Relaxed point defects in Sn2CdO5 (Cmcm)

Each is one defect in a periodic cell, named by the atoms that it adds and removes. Nearby atoms may have rearranged, and its site needn't be the most stable one. Unless it was free, the lattice is the bulk crystal's, which may come from another functional.

Sn in place of one O atom (Cd10O49Sn21, charge +3, atomic moments summing to 0.7 μB), loosely relaxed in r2SCAN:
80
Lattice="0 0 -10.6976 0 10.704 0 9.8262 5.352 0" pbc="T T T"
O 1.962 2.084 -10.181
O 3.974 7.419 -10.164
O 7.874 7.436 -10.202
O 5.931 12.773 -10.163
Sn 0.01 1.491 -10.062
O 9.823 12.782 -10.124
Sn 1.98 6.822 -9.999
Sn 5.93 6.826 -10.037
Sn 7.883 12.087 -10.034
Sn 3.943 12.162 -10.017
O 5.822 4.89 -9.651
O 1.843 4.882 -9.559
O 7.777 10.151 -9.623
O 4.015 10.222 -9.537
O 9.815 15.614 -9.529
O 3.961 2.202 -8.058
Cd 2.045 3.39 -8.07
Cd 5.957 3.365 -8.074
O 9.792 7.597 -8.113
Cd 7.793 8.743 -8.068
O 5.944 7.475 -8.034
O 1.95 7.57 -8.033
Cd 3.955 8.679 -8.048
O 7.882 12.818 -8.025
Cd 9.794 14.123 -7.955
O 1.768 4.843 -6.522
O 5.918 4.849 -6.499
O 4.077 10.195 -6.547
O 7.96 10.074 -6.444
Sn 0.006 1.614 -6.204
O 9.787 15.701 -6.212
Sn 1.976 6.785 -6.089
Sn 5.893 6.79 -6.053
Sn 7.854 12.028 -6.052
Sn 3.928 12.134 -6.109
O 1.958 2.084 -5.976
O 3.951 7.396 -5.941
O 5.906 12.717 -5.934
O 9.805 12.762 -5.934
O 7.867 7.344 -5.786
O 3.934 3.302 -4.901
O 1.961 8.641 -4.884
O 7.841 13.902 -4.772
O 0.04 3.139 -4.653
Sn 5.883 3.836 -4.744
Sn 2.005 3.966 -4.703
O 5.85 8.586 -4.7
Sn 3.894 9.329 -4.721
Sn 9.81 14.449 -4.652
Sn 7.836 9.176 -4.598
O 3.72 11.265 -4.261
O 2.095 5.902 -4.237
O 7.857 11.123 -4.169
O 6.023 5.824 -4.124
Sn 7.835 5.863 -2.815
Cd 0.415 2.042 -2.672
O 5.906 3.231 -2.709
O 2.133 3.318 -2.7
Cd 5.32 7.334 -2.671
Cd 1.896 7.36 -2.684
O 7.841 8.143 -2.689
O 0.008 8.585 -2.652
O 3.726 8.719 -2.69
Cd 4.005 12.705 -2.709
Cd 7.839 12.677 -2.685
O 6.328 5.819 -1.336
O 9.659 5.853 -1.246
O 7.94 11.157 -1.206
O 3.875 11.264 -1.153
O 2.155 5.925 -1.147
Sn 7.855 9.217 -0.755
O 0.035 3.281 -0.692
Sn 5.91 3.86 -0.693
Sn 2.012 3.992 -0.683
O 5.865 8.588 -0.702
Sn 3.908 9.335 -0.662
Sn 0.011 9.238 -0.604
O 7.877 13.977 -0.606
O 3.951 3.317 -0.545
O 1.963 8.682 -0.485

Sn in place of one O atom (Cd10O49Sn21, charge +5, atomic moments summing to 0.7 μB), loosely relaxed in r2SCAN:
80
Lattice="0 0 -10.6976 0 10.704 0 9.8262 5.352 0" pbc="T T T"
O 9.824 12.731 -10.195
O 1.953 2.029 -10.114
Sn 1.953 6.792 -10.057
O 7.875 7.375 -10.126
Sn 7.872 12.142 -10.059
Sn 0.001 1.396 -9.995
O 3.927 7.421 -10.043
O 5.899 12.774 -10.044
Sn 5.919 6.77 -9.919
Sn 3.907 12.124 -9.919
O 9.785 15.515 -9.511
O 5.408 4.841 -9.421
O 4.408 10.195 -9.419
O 1.595 4.808 -9.329
O 8.226 10.157 -9.326
O 3.935 2.258 -7.971
Sn -0.001 4.32 -8.01
Cd 3.49 4.47 -8.005
O 1.895 7.358 -8.007
O 5.894 7.608 -7.973
O 9.822 7.663 -8.034
Cd -0.001 8.621 -8.047
Cd 3.639 8.687 -8
Cd 6.335 9.822 -7.997
O 7.931 12.708 -8.008
Cd 6.189 14.039 -8.003
O 1.549 4.804 -6.61
O 5.497 4.856 -6.565
O 4.345 10.209 -6.564
O 8.282 10.157 -6.606
O 0.047 10.087 -6.522
Sn 9.824 6.659 -6.175
Sn 5.918 6.804 -6.066
Sn 3.912 12.157 -6.067
Sn 1.931 6.812 -5.955
Sn 7.896 12.167 -5.955
O 3.903 7.408 -5.94
O 5.925 12.76 -5.937
O 1.806 2.143 -5.775
O 0.001 7.408 -5.814
O 8.013 7.501 -5.787
O 3.932 3.268 -4.86
O 5.895 8.618 -4.854
O 1.981 8.628 -4.764
O 7.851 13.99 -4.778
Sn 5.883 3.907 -4.656
Sn 3.945 9.256 -4.654
Sn 2.025 3.844 -4.62
Sn 7.802 9.196 -4.617
Sn 0.004 9.271 -4.591
O 6.085 5.853 -4.271
O 9.795 5.883 -4.271
O 3.725 11.202 -4.277
O 2.069 5.78 -4.223
O 7.751 11.134 -4.223
Cd 0.001 1.895 -2.675
O 1.907 3.138 -2.694
O 3.993 8.518 -2.665
O 7.924 8.489 -2.693
O 5.833 13.868 -2.67
Cd 5.896 7.235 -2.633
Cd 2.018 7.299 -2.625
O 0.002 8.461 -2.646
Cd 3.931 12.585 -2.638
Cd 7.811 12.652 -2.627
O 0.037 0.474 -1.13
O 2.117 5.728 -1.055
O 7.712 11.079 -1.057
O 6.032 5.81 -1.03
O 3.8 11.165 -1.031
Sn 5.832 3.882 -0.652
Sn 9.824 14.608 -0.683
Sn 1.942 3.783 -0.649
Sn 7.885 9.134 -0.648
Sn 3.992 9.237 -0.647
O 0.001 3.248 -0.543
O 3.898 3.22 -0.528
O 2 8.615 -0.52
O 5.927 8.573 -0.524
O 7.824 13.959 -0.536

Sn in place of one Cd atom (Cd9O50Sn21, charge +2), loosely relaxed in r2SCAN:
80
Lattice="0 0 -10.6976 0 10.704 0 9.8262 5.352 0" pbc="T T T"
O 1.958 2.052 -10.121
O 3.923 7.42 -10.103
O 7.87 7.405 -10.123
O 5.904 12.772 -10.104
Sn 0.001 1.426 -9.987
Sn 1.984 6.777 -10.04
Sn 5.901 6.777 -10.014
Sn 3.928 12.127 -10.015
Sn 7.843 12.131 -10.039
O 0.001 7.467 -9.931
O 5.981 4.835 -9.555
O 3.865 10.185 -9.554
O 2.012 4.855 -9.533
O 7.835 10.209 -9.533
O 0.004 10.091 -9.445
O 0.001 2.112 -8.026
Cd 1.983 3.325 -8.026
Cd 5.825 3.359 -8.026
O 5.899 7.482 -8.025
O 1.839 7.674 -8.025
Cd 4.002 8.71 -8.025
Cd 7.846 8.68 -8.026
O 3.929 12.831 -8.025
O 7.987 13.026 -8.026
Sn 9.824 14.004 -8.025
O 0.002 10.091 -6.606
O 5.965 4.835 -6.498
O 1.994 4.854 -6.519
O 3.854 10.185 -6.496
O 7.826 10.209 -6.519
Sn 0.001 1.427 -6.065
O 0.002 7.467 -6.119
Sn 1.985 6.776 -6.012
Sn 5.901 6.776 -6.036
Sn 3.928 12.127 -6.036
Sn 7.845 12.132 -6.014
O 1.958 2.052 -5.93
O 3.924 7.42 -5.947
O 7.87 7.406 -5.93
O 5.905 12.773 -5.946
O 0.001 3.261 -4.808
O 3.931 3.288 -4.807
O 1.942 8.617 -4.801
O 5.897 8.641 -4.805
O 7.885 13.973 -4.804
Sn 1.957 3.914 -4.67
Sn 5.895 3.935 -4.664
Sn 0 9.252 -4.651
Sn 3.931 9.284 -4.662
Sn 7.871 9.269 -4.671
O 0.002 0.487 -4.268
O 1.867 5.86 -4.202
O 5.862 5.875 -4.196
O 3.973 11.224 -4.196
O 7.974 11.215 -4.203
Cd 0.002 1.984 -2.678
O 1.955 3.196 -2.677
Cd 1.989 7.354 -2.676
Cd 5.902 7.386 -2.676
O 0.003 8.561 -2.678
O 3.916 8.563 -2.676
O 7.877 8.551 -2.677
Cd 3.93 12.736 -2.677
Cd 7.841 12.71 -2.678
O 5.914 13.918 -2.677
O 1.848 5.86 -1.151
O 5.848 5.874 -1.156
O 3.963 11.224 -1.157
O 7.963 11.214 -1.152
O 0 0.488 -1.087
Sn 1.958 3.914 -0.684
Sn 5.897 3.934 -0.69
Sn 0.001 9.252 -0.703
Sn 3.931 9.284 -0.69
Sn 7.872 9.268 -0.683
O 1.942 8.617 -0.551
O 7.886 13.971 -0.553
O 0.002 3.261 -0.545
O 3.932 3.287 -0.548
O 5.897 8.641 -0.548

One interstitial Cd atom (Cd25O120Sn48, charge +2), relaxed in r2SCAN:
193
Lattice="0 10.704 10.6976 0 10.704 -10.6976 -11.7915 0 10.6976" pbc="T T T"
Cd -0.018 8.678 -8.023
O -3.927 10.178 -6.492
O -0.017 7.417 -5.939
O -1.94 12.765 -5.885
O -1.969 8.638 -4.79
Sn -3.937 9.267 -4.656
Sn -0.017 9.285 -4.653
Sn -1.955 14.633 -4.667
O -3.923 11.216 -4.179
Cd -1.965 7.368 -2.675
O -3.934 8.551 -2.67
Cd -3.927 12.741 -2.671
Cd -0.004 12.741 -2.677
O -1.965 13.921 -2.674
O -7.867 11.215 -1.163
O -3.942 11.221 -1.16
O -0.005 11.215 -1.169
O -1.97 5.869 -1.147
O -1.972 16.573 -1.146
Sn -1.955 3.929 -0.681
Sn -7.861 9.278 -0.708
Sn -3.914 9.284 -0.697
Sn -5.902 14.628 -0.689
Sn -1.974 14.632 -0.68
Sn -0.017 19.989 -0.696
O -5.89 8.629 -0.571
O -1.961 8.637 -0.56
O -3.941 13.999 -0.567
O -1.941 2.062 0.538
O -7.862 7.379 0.546
O -1.989 12.764 0.538
Sn -5.864 6.828 0.645
O -3.914 7.418 0.592
O -9.817 12.765 0.553
O -5.905 12.764 0.553
O -3.944 18.115 0.553
O -0.018 18.121 0.591
Sn -1.944 6.778 0.689
Sn -7.861 12.127 0.677
Sn -3.952 12.126 0.678
Sn -0.042 12.109 0.663
Sn -1.988 17.482 0.69
O -11.764 10.18 1.147
O -7.856 10.174 1.131
O -3.951 10.18 1.146
O -0.004 10.177 1.144
O -5.898 15.536 1.149
O -1.986 4.835 1.16
O -6.134 4.868 1.225
O -1.939 15.538 1.161
O -3.82 2.083 2.675
Cd -5.667 3.231 2.676
Cd -1.886 3.325 2.675
Cd -7.861 5.158 2.675
O -9.775 7.44 2.674
O -5.947 7.442 2.675
O -1.948 7.494 2.675
Cd -7.862 8.713 2.675
Cd -3.912 8.679 2.675
O -11.765 12.825 2.675
O -7.86 12.817 2.675
O -3.957 12.824 2.675
O -0.109 12.787 2.675
Cd -9.806 14.032 2.675
Cd -5.915 14.031 2.675
Cd -2.045 14.027 2.675
O -5.899 18.188 2.675
O -1.982 18.198 2.674
Cd -3.951 19.38 2.675
O -9.588 4.867 4.125
O -6.135 4.868 4.126
O -1.993 4.835 4.189
O -11.77 10.18 4.202
O -7.866 10.175 4.218
O -3.959 10.18 4.204
O -0.012 10.177 4.205
O -9.824 15.537 4.201
O -5.906 15.536 4.201
O -1.945 15.538 4.188
Sn -3.886 1.406 4.687
O -5.872 2.074 4.747
Sn -9.858 6.827 4.705
Sn -5.863 6.827 4.705
Sn -1.944 6.778 4.661
Sn -11.77 12.126 4.671
Sn -7.861 12.127 4.673
Sn -3.951 12.127 4.672
Sn -0.041 12.109 4.687
Sn -5.905 17.479 4.667
Sn -1.986 17.482 4.659
O -7.861 7.378 4.803
O -3.913 7.418 4.759
O -9.817 12.765 4.797
O -5.904 12.765 4.798
O -1.988 12.764 4.812
O -7.861 18.132 4.785
O -3.944 18.114 4.798
O -7.86 3.278 5.891
O -3.936 3.309 5.857
O -9.832 8.629 5.919
O -5.89 8.629 5.919
O -1.962 8.638 5.908
O -11.781 14 5.917
O -7.861 13.986 5.927
O -3.941 14 5.916
O -5.902 19.35 5.915
Sn -9.819 3.896 6.023
Sn -5.901 3.897 6.025
Sn -3.914 9.284 6.046
Sn -9.82 14.628 6.039
Sn -5.903 14.628 6.039
Sn -1.974 14.633 6.03
Sn -7.86 19.991 6.02
Sn -7.861 9.278 6.057
O -9.925 5.834 6.472
O -5.79 5.834 6.473
O -1.958 5.869 6.497
O -11.779 11.222 6.509
O -7.856 11.215 6.512
O -3.933 11.222 6.51
O -9.8 16.569 6.51
O -5.919 16.569 6.51
O -1.959 16.573 6.495
Cd -7.861 2.018 8.021
O -9.823 3.207 8.005
O -5.898 3.208 8.006
Cd -9.827 7.363 8.023
Cd -5.895 7.362 8.023
Cd -1.965 7.369 8.024
O -11.789 8.552 8.018
O -7.861 8.552 8.024
O -3.934 8.552 8.019
Cd -7.861 12.722 8.026
Cd -3.927 12.742 8.02
Cd -0.003 12.742 8.027
O -9.824 13.911 8.041
O -5.899 13.912 8.042
O -1.965 13.922 8.023
Cd -9.827 18.067 8.024
Cd -5.895 18.066 8.024
O -7.861 19.256 8.023
O -9.802 5.865 9.537
O -5.921 5.865 9.538
O -3.935 11.216 9.528
O -7.863 11.235 9.57
O -9.932 16.537 9.573
O -5.795 16.538 9.575
Sn -9.819 3.924 10.007
Sn -11.784 9.266 10.005
Sn -7.86 9.287 10.028
Sn -3.937 9.267 10.005
Sn -9.82 14.6 10.023
Sn -5.902 14.601 10.024
O -11.78 3.297 10.129
O -7.86 3.282 10.119
O -9.819 8.645 10.131
O -5.902 8.645 10.131
O -1.969 8.638 10.138
O -9.833 19.333 10.127
O -11.786 14.012 10.19
O -7.861 13.982 10.156
O -3.936 14.013 10.19
O -11.778 7.41 11.25
O -7.86 7.428 11.263
O -9.848 12.777 11.301
O -5.873 12.778 11.302
Sn -9.86 17.531 11.341
Sn -11.771 1.423 11.375
Sn -9.817 6.775 11.381
Sn -5.904 6.775 11.381
Sn -7.86 12.147 11.41
Sn -3.888 12.11 11.36
O -9.816 4.833 11.845
O -3.919 10.178 11.841
O -7.857 10.21 11.876
O -9.587 15.572 11.92
O -9.822 7.484 13.372
Cd -11.772 8.675 13.372
Cd -7.861 8.668 13.373
O -7.861 12.993 13.373
Cd -10.054 13.935 13.372
O -7.866 10.21 14.869
Sn -7.859 12.147 15.335
Sn -9.818 6.775 15.363
O -9.847 12.777 15.444
O -11.778 7.41 15.495
O -9.82 8.646 16.613
O -11.785 14.013 16.552
Sn -11.785 9.267 16.739
O -11.787 11.216 17.216
O -7.854 11.235 17.175
O -11.789 8.552 18.726
O -11.787 11.222 20.235
